Relaxed point defects in YPrSiTeO4 (Pbcm)

Each is one defect in a periodic cell, named by the atoms that it adds and removes. Nearby atoms may have rearranged, and its site needn't be the most stable one. Unless it was free, the lattice is the bulk crystal's, which may come from another functional.

O in place of one Y atom (O65Pr16Si16Te16Y15, charge +3), loosely relaxed in r2SCAN:
128
Lattice="0 7.1744 -11.4764 0 7.1744 11.4764 12.203 7.1744 0" pbc="T T T"
Te 3.045 9.138 -9.661
Pr 6.827 11.007 -8.665
Te 8.614 13.572 -8.565
Pr 11.491 14.575 -8.643
O 6.374 9.081 -7.173
O 0.362 9.013 -6.998
O 11.928 12.637 -7.037
O 5.761 12.675 -7.021
O 4.332 7.732 -6.184
O 1.693 11.281 -6.092
O 7.786 11.293 -6.096
O 10.501 14.856 -6.045
Si 5.332 8.992 -5.897
Y 8.447 8.993 -5.771
O 4.288 10.244 -5.761
Si 0.742 5.38 -5.739
Y 3.741 12.555 -5.738
Si 6.805 12.555 -5.739
Y 9.854 12.556 -5.742
Si 11.488 16.119 -5.739
Y 2.312 8.98 -5.6
O 1.766 6.623 -5.452
O 10.5 10.255 -5.433
O 7.786 13.816 -5.38
O 6.338 8.942 -4.585
O 5.762 12.435 -4.456
O 0.32 8.853 -4.435
O 11.927 12.472 -4.44
Te 2.618 11.627 -2.955
Pr 6.752 7.025 -2.922
Te 3.555 7.82 -2.916
Te 9.641 7.989 -2.94
Pr 5.493 10.535 -2.866
Te 8.613 11.535 -2.911
Te 9.688 15.133 -2.871
Pr 11.553 17.738 -2.893
Pr 0.543 6.983 -2.796
Pr 11.498 10.534 -2.835
Pr 6.825 14.106 -2.815
Te 2.631 4.229 -2.7
O 0.096 1.643 -1.383
O 5.799 5.431 -1.284
O 0.343 8.925 -1.293
O 6.413 8.875 -1.286
O 5.803 12.403 -1.304
O 6.599 16.094 -1.311
O 11.829 19.597 -1.314
O 11.913 12.445 -1.238
O 1.784 13.596 -0.537
O 4.375 10.21 -0.352
O 1.662 6.739 -0.345
O 7.841 6.691 -0.293
O 10.446 10.238 -0.311
O 7.811 13.769 -0.321
O 10.522 17.41 -0.292
O 4.79 3.217 -0.126
Si 0.722 12.477 -0.072
Y 3.774 12.498 -0.068
O 2.35 1.795 -0.001
Si 6.836 5.445 0.006
Y 2.351 8.969 0
Si 5.381 8.97 0
Y 8.469 8.967 0.001
Si 11.463 8.968 -0.001
Si 6.836 12.491 -0.008
Y 9.844 12.506 0.011
Si 5.575 16.142 -0.001
Y 8.558 16.141 0.001
Si 11.511 16.143 -0.001
Y 9.844 19.779 -0.004
Y 3.775 5.443 0.066
Si 0.723 5.46 0.069
O 4.79 14.719 0.123
O 10.446 7.697 0.31
O 1.663 11.2 0.343
O 7.84 11.244 0.291
O 10.523 14.875 0.29
O 7.81 18.516 0.319
O 4.375 7.729 0.351
O 1.786 4.342 0.534
O 11.913 19.839 1.237
O 5.802 5.535 1.301
O 0.341 9.013 1.292
O 6.412 9.064 1.286
O 5.799 12.505 1.281
O 11.832 12.688 1.312
O 6.598 16.191 1.31
O 0.096 1.944 1.382
Te 2.627 13.718 2.697
Pr 5.695 14.467 2.741
Pr 0.561 3.784 2.82
Pr 0.549 10.958 2.795
Pr 5.498 7.402 2.865
Te 9.637 9.946 2.938
Te 3.55 10.113 2.909
Pr 6.753 10.912 2.92
Te 8.658 13.48 2.872
Pr 11.55 14.544 2.892
Te 9.696 17.149 2.867
Te 2.615 6.307 2.953
O 0.319 9.085 4.431
O 5.766 12.627 4.46
O 11.869 12.655 4.462
O 6.337 8.997 4.584
O 7.785 11.273 5.448
O 10.512 14.9 5.4
O 1.766 11.312 5.451
Y 2.313 8.955 5.595
Si 0.714 5.379 5.737
Y 3.791 12.555 5.736
Si 6.82 12.554 5.738
Y 9.852 12.556 5.733
Si 11.488 16.167 5.736
O 4.289 7.692 5.758
Y 8.448 8.941 5.764
Si 5.332 8.945 5.895
O 7.784 13.837 6.027
O 1.691 6.654 6.088
O 10.51 10.211 6.074
O 4.329 10.204 6.183
O 0.363 8.924 6.995
O 5.766 12.482 7.016
O 11.868 12.452 7.012
O 6.375 8.858 7.17
Te 8.673 11.62 8.602
Pr 0.564 6.979 8.653
Pr 5.692 10.642 8.736
Te 3.043 8.798 9.658

O in place of one Y atom (O65Pr16Si16Te16Y15, charge -3), relaxed in r2SCAN:
128
Lattice="0 7.1744 -11.4764 0 7.1744 11.4764 12.203 7.1744 0" pbc="T T T"
Pr 6.585 10.907 -8.892
Pr 11.546 14.559 -8.664
Te 8.608 13.513 -8.597
Te 3.57 10.005 -8.45
O 0.323 9.041 -7.035
O 6.423 9.063 -7.033
O 5.791 12.611 -7.047
O 11.857 12.629 -6.999
O 10.49 14.886 -6.055
O 4.399 7.684 -6.016
O 1.662 11.282 -6.018
O 7.841 11.292 -5.975
Y 3.748 12.41 -5.891
Y 2.354 8.927 -5.77
Si 5.388 8.958 -5.755
Y 8.44 9.008 -5.782
Si 6.82 12.541 -5.756
Si 11.491 16.143 -5.757
Si 0.701 5.374 -5.722
Y 9.84 12.555 -5.725
O 1.697 6.636 -5.424
O 4.413 10.21 -5.35
O 10.523 10.24 -5.41
O 7.794 13.824 -5.434
O 0.331 8.88 -4.473
O 6.442 8.889 -4.475
O 5.771 12.468 -4.48
O 11.864 12.491 -4.44
Te 2.538 4.389 -2.852
Pr 6.726 7.005 -2.902
Te 3.533 8.035 -2.864
Te 9.624 8.004 -2.905
Pr 5.452 10.573 -2.875
Te 8.646 11.554 -2.855
Te 2.562 11.684 -2.927
Te 9.704 15.146 -2.89
Pr 11.527 17.733 -2.91
Pr 0.647 6.979 -2.839
Pr 11.568 10.557 -2.821
Pr 6.818 14.12 -2.842
Te 3.636 14.801 -2.606
O 0.196 1.71 -1.344
O 5.756 5.394 -1.337
O 0.289 8.949 -1.28
O 6.411 8.889 -1.275
O 5.787 12.442 -1.292
O 11.84 12.488 -1.255
O 6.521 16.062 -1.285
O 11.773 19.535 -1.273
O 7.823 6.668 -0.359
O 1.57 13.675 -0.39
O 1.597 6.761 -0.347
O 10.467 10.226 -0.279
O 4.377 10.253 -0.314
O 7.808 13.752 -0.312
O 10.422 17.386 -0.28
Y 3.677 12.794 -0.071
Si 5.256 16.191 -0.111
Si 6.778 5.447 -0.047
Si 0.669 5.477 0.034
Y 8.47 8.942 0.013
Y 2.348 8.975 0.037
Si 5.354 8.987 0.001
Si 11.514 8.973 0.016
Si 0.637 12.433 0.002
Si 6.795 12.502 0.007
Y 9.818 12.509 0.023
Y 8.397 16.067 0.032
Si 11.444 16.146 0.005
Y 9.788 19.691 0.028
Y 3.71 5.245 0.109
O 4.94 3.41 0.267
O 4.35 7.741 0.329
O 10.502 7.686 0.299
O 1.628 11.19 0.345
O 7.796 11.246 0.321
O 10.476 14.861 0.297
O 7.747 18.517 0.3
O 4.579 14.792 0.44
O 1.673 4.294 0.452
O 5.806 5.672 1.264
O 0.276 9.034 1.299
O 6.411 9.047 1.282
O 5.767 12.554 1.291
O 11.798 12.7 1.301
O 6.525 16.088 1.262
O 11.804 19.732 1.288
O 0.179 1.923 1.377
Pr 5.449 14.559 2.749
Pr 0.675 3.771 2.759
Te 2.501 6.456 2.89
Pr 5.451 7.397 2.883
Te 9.631 9.948 2.909
Te 3.573 9.973 2.949
Pr 0.622 10.954 2.889
Pr 6.721 10.951 2.876
Te 8.609 13.535 2.881
Te 2.493 13.552 2.874
Pr 11.509 14.557 2.889
Te 9.619 17.154 2.891
O 5.748 12.617 4.446
O 0.326 9.04 4.481
O 6.409 9.037 4.51
O 11.861 12.651 4.473
O 7.781 11.29 5.436
O 10.491 14.887 5.419
O 4.393 7.652 5.5
O 1.676 11.272 5.451
Y 2.344 8.894 5.723
Y 8.458 8.963 5.743
Y 3.72 12.535 5.711
Si 6.794 12.563 5.722
Y 9.836 12.57 5.736
Si 0.704 5.398 5.754
Si 5.376 8.919 5.796
Si 11.489 16.136 5.768
O 1.722 6.647 6.04
O 7.782 13.825 6.03
O 10.511 10.237 6.058
O 4.371 10.158 6.157
O 0.337 8.857 7.039
O 5.746 12.491 6.997
O 11.852 12.507 7.031
O 6.437 8.857 7.06
Pr 5.511 10.573 8.625
Te 8.622 11.585 8.585
Pr 0.549 6.998 8.797
O 4.102 9.228 9.989

O in place of one Y atom (O65Pr16Si16Te16Y15, charge +2, atomic moments summing to 0.6 μB), loosely relaxed in r2SCAN:
128
Lattice="0 7.1744 -11.4764 0 7.1744 11.4764 12.203 7.1744 0" pbc="T T T"
Te 3.013 9.045 -9.534
Pr 6.817 10.995 -8.662
Te 8.615 13.567 -8.561
Pr 11.509 14.579 -8.647
O 6.38 9.07 -7.16
O 0.347 9.017 -7
O 11.912 12.635 -7.034
O 5.756 12.669 -7.022
O 4.328 7.73 -6.162
O 1.694 11.284 -6.096
O 7.779 11.291 -6.092
O 10.493 14.858 -6.038
Si 5.334 8.987 -5.888
Y 8.443 8.987 -5.771
Si 0.732 5.38 -5.739
O 4.304 10.248 -5.73
Y 3.738 12.556 -5.74
Si 6.8 12.555 -5.739
Y 9.849 12.555 -5.738
Si 11.482 16.121 -5.737
Y 2.316 8.98 -5.638
O 1.746 6.631 -5.456
O 10.492 10.253 -5.443
O 7.779 13.818 -5.385
O 6.344 8.932 -4.578
O 5.756 12.442 -4.455
O 0.32 8.859 -4.44
O 11.913 12.473 -4.443
Pr 6.755 7.022 -2.924
Te 3.541 7.854 -2.915
Te 9.63 7.993 -2.942
Pr 5.488 10.535 -2.871
Te 8.617 11.544 -2.918
Te 2.61 11.613 -2.95
Te 9.688 15.142 -2.869
Pr 11.546 17.742 -2.893
Te 2.685 4.384 -2.759
Pr 0.546 6.983 -2.805
Pr 11.503 10.531 -2.83
Pr 6.818 14.114 -2.816
O 0.078 1.635 -1.385
O 5.809 5.453 -1.284
O 0.334 8.928 -1.294
O 6.411 8.875 -1.287
O 5.805 12.403 -1.31
O 6.596 16.075 -1.311
O 11.826 19.593 -1.311
O 11.913 12.442 -1.242
O 1.78 13.585 -0.543
O 4.375 10.214 -0.35
O 7.846 6.696 -0.279
O 1.648 6.75 -0.347
O 10.441 10.238 -0.315
O 7.816 13.763 -0.32
O 10.516 17.41 -0.288
O 4.842 3.245 -0.155
Si 0.721 12.47 -0.069
Y 3.776 12.544 -0.076
O 2.462 1.792 0.002
Si 6.838 5.448 0.009
Y 2.352 8.968 0
Si 5.377 8.969 -0.001
Y 8.468 8.968 -0.002
Si 11.459 8.968 -0.001
Si 6.837 12.488 -0.012
Y 9.844 12.505 0.004
Si 5.559 16.142 0
Y 8.547 16.142 -0.001
Si 11.505 16.143 -0.001
Y 9.845 19.78 -0.008
Y 3.777 5.393 0.077
Si 0.722 5.465 0.066
O 4.843 14.69 0.155
O 4.376 7.722 0.347
O 10.441 7.698 0.314
O 1.648 11.186 0.344
O 7.846 11.24 0.276
O 10.516 14.875 0.286
O 7.817 18.522 0.318
O 1.781 4.35 0.541
O 11.913 19.843 1.239
O 5.806 5.534 1.307
O 0.334 9.009 1.293
O 6.411 9.063 1.286
O 5.808 12.482 1.281
O 11.827 12.692 1.308
O 6.596 16.21 1.31
O 0.077 1.954 1.385
Pr 5.676 14.469 2.718
Pr 0.583 3.783 2.813
Pr 0.546 10.954 2.802
Te 2.687 13.556 2.759
Te 2.613 6.323 2.948
Pr 5.485 7.4 2.868
Te 9.628 9.946 2.938
Te 3.546 10.078 2.913
Pr 6.752 10.914 2.923
Te 8.67 13.485 2.867
Pr 11.551 14.543 2.892
Te 9.687 17.146 2.867
O 0.32 9.079 4.437
O 5.774 12.625 4.459
O 11.87 12.657 4.463
O 6.344 9.005 4.575
O 10.506 14.898 5.396
O 1.747 11.304 5.455
O 7.792 11.275 5.452
Y 2.316 8.956 5.636
Si 0.715 5.38 5.738
O 4.304 7.689 5.728
Y 3.783 12.556 5.738
Si 6.822 12.555 5.737
Y 9.853 12.556 5.739
Si 11.482 16.166 5.734
Y 8.443 8.949 5.77
Si 5.333 8.95 5.886
O 7.792 13.836 6.022
O 1.693 6.651 6.094
O 10.505 10.213 6.077
O 4.328 10.207 6.161
O 0.346 8.922 6.997
O 5.775 12.486 7.016
O 11.871 12.451 7.013
O 6.38 8.866 7.157
Te 8.669 11.626 8.607
Pr 0.58 6.98 8.661
Pr 5.682 10.641 8.756
Te 3.014 8.894 9.531

O in place of one Y atom (O65Pr16Si16Te16Y15, charge -4, atomic moments summing to 0.6 μB), loosely relaxed in r2SCAN:
128
Lattice="0 7.1744 -11.4764 0 7.1744 11.4764 12.203 7.1744 0" pbc="T T T"
O 5.311 10.548 -10.678
Pr 6.649 10.896 -8.799
Pr 11.542 14.554 -8.668
Te 8.61 13.528 -8.619
Te 3.54 9.971 -8.4
O 0.308 9.042 -7.035
O 6.424 9.027 -6.986
O 5.783 12.614 -7.047
O 11.851 12.636 -7.022
O 10.485 14.876 -6.061
O 4.374 7.679 -5.982
O 1.661 11.276 -5.996
O 7.82 11.274 -5.994
Y 3.74 12.452 -5.873
Si 6.815 12.539 -5.763
Y 9.832 12.529 -5.767
Si 11.477 16.139 -5.76
Si 0.688 5.389 -5.738
Y 2.338 8.944 -5.745
Si 5.38 8.938 -5.714
Y 8.434 8.97 -5.747
O 1.682 6.654 -5.457
O 7.814 13.806 -5.463
O 10.519 10.221 -5.39
O 4.424 10.213 -5.337
O 0.311 8.887 -4.472
O 5.775 12.481 -4.48
O 11.841 12.501 -4.467
O 6.427 8.853 -4.431
Te 2.49 4.416 -2.944
Te 9.602 7.984 -2.9
Pr 5.459 10.589 -2.866
Te 8.62 11.574 -2.881
Te 2.572 11.676 -2.917
Te 9.68 15.148 -2.899
Pr 11.512 17.739 -2.905
Pr 0.609 6.991 -2.819
Pr 6.676 6.961 -2.825
Te 3.51 8.066 -2.826
Pr 11.545 10.555 -2.843
Pr 6.784 14.154 -2.832
O 0.17 1.705 -1.361
O 5.729 5.222 -1.292
O 6.415 8.921 -1.268
O 0.287 8.976 -1.298
O 5.782 12.512 -1.299
O 11.795 12.472 -1.281
O 6.519 16.096 -1.258
O 11.782 19.55 -1.294
O 7.762 6.645 -0.414
O 1.492 6.785 -0.383
O 1.582 13.676 -0.417
O 10.445 10.221 -0.289
O 4.42 10.35 -0.334
O 7.834 13.762 -0.332
O 10.452 17.409 -0.275
Y 3.699 12.897 -0.099
Y 3.725 4.6 0.032
Si 6.766 5.39 -0.016
Si 0.634 5.474 0.008
Y 8.456 8.945 0.006
Si 11.493 8.969 -0.001
Si 5.369 9.076 0.016
Si 0.647 12.433 -0.014
Si 6.801 12.534 -0.001
Y 9.807 12.516 0.005
Y 8.441 16.092 0.025
Si 11.466 16.159 -0.001
Si 5.357 16.269 -0.007
Y 9.786 19.715 -0.007
Y 2.367 8.932 0.07
O 10.474 7.686 0.279
O 1.615 11.18 0.338
O 7.791 11.265 0.293
O 10.488 14.878 0.286
O 7.824 18.523 0.32
O 1.564 4.219 0.39
O 4.368 7.864 0.394
O 4.616 14.865 0.438
O 5.84 5.693 1.289
O 0.289 9.03 1.298
O 6.443 9.108 1.286
O 5.78 12.586 1.286
O 11.77 12.69 1.285
O 6.714 15.937 1.339
O 11.809 19.753 1.268
O 0.162 1.902 1.36
Pr 0.64 3.755 2.745
Te 2.488 6.41 2.817
Pr 5.406 7.391 2.8
Te 2.501 13.559 2.836
Pr 5.491 14.556 2.765
Te 9.624 9.938 2.895
Pr 0.629 10.958 2.871
Pr 6.725 10.961 2.88
Te 8.637 13.506 2.901
Pr 11.533 14.546 2.883
Te 9.669 17.152 2.926
Te 3.568 9.998 2.955
O 0.332 9.034 4.485
O 6.417 9.025 4.457
O 5.745 12.629 4.451
O 11.846 12.617 4.462
O 4.384 7.655 5.415
O 1.661 11.288 5.415
O 7.753 11.275 5.433
O 10.496 14.868 5.429
Si 0.691 5.385 5.741
Y 2.345 8.891 5.735
Si 5.378 8.905 5.731
Y 8.451 8.931 5.709
Y 3.707 12.54 5.67
Y 9.824 12.546 5.728
Si 6.781 12.557 5.737
Si 11.489 16.123 5.765
O 1.695 6.644 5.996
O 10.49 10.229 6.045
O 7.783 13.81 6.032
O 4.395 10.157 6.112
O 0.33 8.85 7.041
O 6.438 8.813 6.997
O 5.722 12.494 7.003
O 11.845 12.501 7.024
Pr 5.444 10.493 8.551
Te 8.594 11.562 8.571
Te 3.597 7.701 8.659
Pr 0.57 7.003 8.774
O 4.194 9.825 10.414

O in place of one Si atom (O65Pr16Si15Te16Y16, charge -2), loosely relaxed in r2SCAN:
128
Lattice="0 7.1744 -11.4764 0 7.1744 11.4764 12.203 7.1744 0" pbc="T T T"
Te 3.596 10.028 -8.618
Pr 6.734 10.921 -8.647
Te 8.605 13.608 -8.556
Pr 11.58 14.558 -8.577
O 6.372 9.037 -7.009
O 0.313 9.12 -7.029
O 5.736 12.642 -6.978
O 11.835 12.615 -6.997
O 1.725 11.302 -6.077
O 10.533 14.89 -6.143
O 4.332 7.698 -5.952
O 7.78 11.255 -6.041
Y 8.383 8.883 -5.885
Y 2.342 8.954 -5.788
Si 0.696 5.36 -5.733
Si 5.33 8.968 -5.747
Si 6.797 12.521 -5.723
Y 9.846 12.485 -5.738
Y 3.733 12.555 -5.729
Si 11.479 16.161 -5.748
O 1.638 6.648 -5.394
O 4.349 10.245 -5.433
O 10.471 10.182 -5.413
O 7.813 13.762 -5.407
O 0.339 8.921 -4.487
O 6.369 8.926 -4.46
O 11.856 12.41 -4.461
O 5.781 12.454 -4.419
Te 2.512 4.452 -2.957
Te 9.808 14.892 -3.022
Pr 0.644 6.978 -2.905
Pr 6.489 7.048 -2.894
Te 9.3 8.384 -2.856
Pr 5.401 10.589 -2.852
Te 8.724 11.35 -2.866
Te 2.461 11.521 -2.857
Pr 11.525 17.697 -2.856
Te 3.491 8.036 -2.832
Pr 11.742 10.576 -2.805
Pr 6.765 14.227 -2.813
O 7.487 16.467 -1.981
O 0.318 1.646 -1.317
O 5.789 5.386 -1.262
O 0.279 8.886 -1.278
O 5.796 12.428 -1.312
O 11.839 12.506 -1.275
O 6.387 8.916 -1.245
O 6.304 15.939 -1.204
O 11.862 19.584 -1.234
O 4.151 3.291 -0.511
O 10.418 17.383 -0.387
O 1.652 6.689 -0.318
O 4.361 10.246 -0.294
O 10.563 10.211 -0.286
O 7.815 13.739 -0.35
O 1.659 13.769 -0.328
O 7.794 6.714 -0.199
Y 2.735 1.741 0.027
Y 3.685 5.292 0.044
Si 0.669 5.436 0.01
Si 6.798 5.447 0.039
Si 11.549 8.932 0.009
Y 2.323 8.963 0.038
Si 5.352 8.996 0.037
Si 0.698 12.518 0.038
Si 6.818 12.479 -0.024
Y 9.839 12.541 0.021
Y 3.707 12.604 0.046
Si 11.41 16.133 -0.015
Y 8.253 16.103 0.123
Y 8.451 8.911 0.153
Y 9.843 19.643 0.171
O 10.514 7.68 0.285
O 7.841 11.243 0.293
O 10.439 14.87 0.332
O 7.785 18.517 0.281
O 1.605 4.163 0.363
O 4.382 7.728 0.361
O 1.669 11.255 0.385
O 4.235 14.633 0.492
O 0.353 1.833 1.305
O 5.751 5.484 1.312
O 0.264 9.057 1.266
O 6.403 9.079 1.321
O 5.8 12.528 1.266
O 11.817 12.692 1.286
O 11.859 19.79 1.326
O 6.765 16.198 1.628
Pr 5.453 14.639 2.539
Pr 0.666 3.794 2.785
Te 2.475 6.427 2.876
Pr 5.411 7.372 2.885
Te 3.563 9.968 2.889
Te 9.68 10.014 2.901
Pr 0.649 10.956 2.911
Pr 6.704 10.978 2.921
Te 8.62 13.558 2.913
Pr 11.533 14.573 2.857
Te 9.743 17.244 2.894
Te 2.474 13.553 2.982
O 11.877 12.626 4.437
O 0.311 8.998 4.509
O 6.413 9.053 4.466
O 5.764 12.58 4.508
O 4.385 7.702 5.41
O 1.663 11.261 5.406
O 10.464 14.827 5.493
O 7.818 11.268 5.556
Y 9.856 12.481 5.624
Si 0.722 5.374 5.719
Y 2.349 8.946 5.748
Y 8.432 8.868 5.684
Y 3.743 12.525 5.711
Si 5.364 8.974 5.758
Si 6.792 12.527 5.799
Si 11.459 16.096 5.78
O 4.348 10.217 6.023
O 7.75 13.829 6.048
O 1.7 6.64 6.052
O 10.444 10.205 6.114
O 6.418 8.854 7.006
O 11.889 12.442 6.993
O 0.284 8.823 7.074
O 5.764 12.435 7.087
Te 3.565 7.902 8.582
Te 9.054 12.427 8.641
Pr 0.666 6.918 8.67
Pr 5.378 10.489 8.955

O in place of one Si atom (O65Pr16Si15Te16Y16, charge -4), loosely relaxed in r2SCAN:
128
Lattice="0 7.1744 -11.4764 0 7.1744 11.4764 12.203 7.1744 0" pbc="T T T"
Te 3.642 10.005 -8.695
Te 8.616 13.559 -8.652
Pr 11.483 14.61 -8.652
Pr 6.763 10.913 -8.649
Te 2.376 6.6 -8.274
O 6.476 9.048 -6.982
O 0.326 9.131 -7.048
O 5.75 12.679 -7.002
O 11.87 12.669 -7.049
O 1.753 11.322 -6.069
O 10.53 14.905 -6.092
O 4.411 7.729 -6.005
O 7.781 11.319 -6.028
Si 0.695 5.388 -5.757
Y 2.384 9.023 -5.801
Si 11.498 16.178 -5.767
Si 5.41 8.979 -5.738
Y 8.472 9.01 -5.722
Y 3.763 12.645 -5.699
Si 6.81 12.61 -5.728
Y 9.824 12.601 -5.74
O 7.846 13.853 -5.557
O 1.688 6.67 -5.543
O 4.44 10.263 -5.444
O 10.508 10.257 -5.407
O 0.363 8.918 -4.503
O 11.859 12.508 -4.488
O 6.451 8.89 -4.45
O 5.767 12.545 -4.45
Te 2.481 4.486 -2.942
Pr 0.608 7.029 -2.877
Pr 6.76 6.989 -2.857
Te 3.553 8.002 -2.904
Te 9.67 8.013 -2.881
Pr 5.485 10.551 -2.924
Te 2.553 11.596 -2.886
Te 8.635 11.632 -2.901
Te 9.675 15.09 -2.894
Pr 11.531 17.732 -2.883
Pr 11.568 10.578 -2.845
Pr 6.401 14.249 -2.447
O 6.805 16.248 -1.536
O 0.315 1.697 -1.356
O 5.786 5.408 -1.256
O 0.302 8.933 -1.275
O 6.457 8.889 -1.282
O 11.843 12.543 -1.295
O 11.866 19.643 -1.306
O 5.906 12.131 -1.226
O 4.69 14.359 -0.601
O 4.266 3.212 -0.549
O 1.643 6.733 -0.352
O 4.36 10.149 -0.352
O 1.712 13.795 -0.405
O 7.824 6.688 -0.299
O 10.578 10.258 -0.318
O 7.75 13.767 -0.273
O 10.486 17.466 -0.317
Y 9.847 12.641 -0.059
Y 3.168 15.754 -0.098
Y 3.708 5.182 0.036
Si 6.809 5.445 0.032
Si 0.674 5.473 -0.006
Y 2.36 8.914 0.019
Si 5.404 8.944 -0.008
Y 8.532 8.997 0.007
Si 11.585 8.984 -0.021
Y 3.84 12.448 -0.011
Si 6.877 12.427 0.049
Si 0.723 12.569 -0.039
Y 8.227 16.176 0.038
Si 11.437 16.184 -0.003
Y 9.842 19.73 -0.018
O 4.434 7.683 0.341
O 10.533 7.74 0.291
O 10.467 14.919 0.33
O 7.795 18.524 0.317
O 1.62 4.23 0.38
O 1.671 11.302 0.364
O 7.962 11.255 0.361
O 11.882 19.865 1.248
O 0.318 1.87 1.319
O 5.773 5.481 1.313
O 0.304 9.072 1.271
O 6.447 9.084 1.273
O 5.859 12.502 1.33
O 11.816 12.727 1.264
O 3.534 14.043 1.609
O 6.752 16.138 1.611
Pr 0.68 3.798 2.732
Pr 5.62 14.582 2.743
Te 3.57 10.078 2.789
Pr 0.625 11.005 2.822
Te 2.504 6.455 2.864
Pr 5.44 7.393 2.863
Te 9.685 9.985 2.906
Te 8.693 13.509 2.913
Pr 11.539 14.585 2.862
Te 9.746 17.225 2.918
Pr 6.787 10.949 2.952
O 0.325 9.089 4.438
O 11.879 12.625 4.43
O 6.451 9.059 4.457
O 5.794 12.665 4.48
O 4.395 7.766 5.317
O 1.685 11.313 5.365
O 7.801 11.3 5.447
O 10.519 14.902 5.418
Y 2.355 9.016 5.627
Si 0.728 5.387 5.701
Si 5.381 9.017 5.731
Y 9.86 12.558 5.731
Si 11.495 16.176 5.731
Y 3.79 12.573 5.826
Si 6.825 12.575 5.766
Y 8.429 8.947 5.853
O 4.389 10.3 5.904
O 1.686 6.671 6.007
O 10.501 10.244 6.084
O 7.821 13.838 6.057
O 0.338 8.918 6.995
O 6.39 8.901 7.011
O 5.789 12.501 7.048
O 11.891 12.472 6.986
Te 3.468 8.123 8.311
Pr 0.647 7.008 8.614
Te 8.67 11.633 8.574
Pr 5.5 10.548 8.882

O in place of one Si atom (O65Pr16Si15Te16Y16, charge -6), relaxed in r2SCAN:
128
Lattice="0 7.1744 -11.4764 0 7.1744 11.4764 12.203 7.1744 0" pbc="T T T"
Pr 6.705 10.913 -8.658
Te 3.585 9.949 -8.626
Te 8.631 13.529 -8.58
Pr 11.553 14.558 -8.62
O 0.335 9.106 -7.063
O 11.806 12.616 -6.977
O 5.725 12.657 -6.964
O 6.431 9.088 -6.946
O 1.716 11.295 -6.062
O 10.534 14.91 -6.147
O 4.377 7.726 -5.974
O 7.791 11.332 -5.987
Y 2.367 8.992 -5.799
Si 11.497 16.176 -5.786
Si 0.683 5.351 -5.731
Si 5.366 8.993 -5.708
Y 8.42 9.038 -5.712
Si 6.788 12.594 -5.698
Y 9.817 12.645 -5.643
Y 3.722 12.651 -5.632
O 7.784 13.87 -5.49
O 10.46 10.235 -5.406
O 4.379 10.259 -5.393
O 1.637 6.626 -5.343
O 0.36 8.931 -4.524
O 6.409 8.923 -4.415
O 11.857 12.417 -4.444
O 5.757 12.504 -4.416
Te 9.813 14.953 -3.032
Te 2.543 4.382 -2.88
Pr 0.658 6.963 -2.924
Pr 6.723 6.981 -2.896
Te 3.568 7.998 -2.858
Te 9.639 8.019 -2.883
Te 8.609 11.579 -2.857
Pr 11.517 17.703 -2.893
Pr 5.433 10.61 -2.837
Pr 11.572 10.551 -2.824
Te 2.475 11.532 -2.845
Pr 6.659 14.349 -2.563
O 7.508 16.356 -1.686
O 0.29 1.655 -1.345
O 0.288 8.907 -1.291
O 6.444 8.88 -1.264
O 11.829 12.515 -1.294
O 5.218 15.506 -1.309
O 11.836 19.617 -1.279
O 5.821 5.495 -1.233
O 5.743 12.384 -1.198
O 1.608 6.74 -0.35
O 4.372 3.459 -0.321
O 4.395 10.183 -0.342
O 10.56 10.23 -0.316
O 1.735 13.716 -0.348
Y 3.378 15.906 -0.254
O 10.465 17.417 -0.326
O 7.868 6.714 -0.244
O 7.746 13.765 -0.24
Y 3.687 5.393 0.011
Si 0.655 5.462 -0.007
Y 2.324 8.94 -0.015
Si 5.397 8.947 0.013
Si 11.564 8.949 -0.009
Y 8.515 8.976 0.003
Si 0.696 12.528 -0.015
Si 6.807 12.455 0.043
Y 9.814 12.588 -0.048
Si 11.429 16.145 -0.019
Y 9.824 19.704 0.014
Si 6.816 5.499 0.071
Y 8.291 16.106 0.194
O 4.395 7.707 0.331
O 10.521 7.701 0.289
O 7.879 11.239 0.274
Y 3.702 12.388 0.265
O 10.458 14.876 0.306
O 7.766 18.55 0.338
O 1.627 4.246 0.389
O 1.602 11.215 0.361
O 4.276 14.343 0.792
O 0.269 1.871 1.337
O 5.783 5.571 1.347
O 0.278 9.027 1.266
O 6.436 9.052 1.296
O 11.794 12.708 1.262
O 11.847 19.812 1.267
O 5.852 12.405 1.373
O 6.706 16.167 1.648
Pr 0.684 3.778 2.717
Pr 5.493 14.563 2.709
Te 3.549 9.989 2.765
Te 2.489 6.431 2.871
Pr 5.443 7.386 2.933
Te 9.671 9.944 2.876
Pr 0.604 10.977 2.867
Te 8.653 13.509 2.886
Pr 11.517 14.559 2.862
Te 9.716 17.19 2.923
Pr 6.773 10.928 2.971
Te 2.428 13.521 3.078
O 0.276 9.063 4.444
O 11.833 12.586 4.409
O 6.445 9.068 4.495
O 5.76 12.635 4.467
O 4.41 7.75 5.309
O 1.644 11.249 5.431
O 7.792 11.319 5.436
O 10.476 14.88 5.415
Y 2.311 8.982 5.618
Si 0.684 5.354 5.679
Y 9.827 12.579 5.724
Si 11.447 16.156 5.739
Si 5.353 9.026 5.761
Y 8.422 8.982 5.838
Y 3.746 12.538 5.829
Si 6.789 12.583 5.752
O 1.62 6.651 5.932
O 4.33 10.282 5.853
O 10.491 10.241 6.042
O 7.778 13.861 6.025
O 0.288 8.888 6.999
O 6.379 8.944 7.034
O 5.765 12.513 7.03
O 11.857 12.456 6.972
Te 3.408 7.936 8.187
Te 8.719 11.681 8.527
Pr 0.604 6.97 8.623
Pr 5.664 10.389 9.208
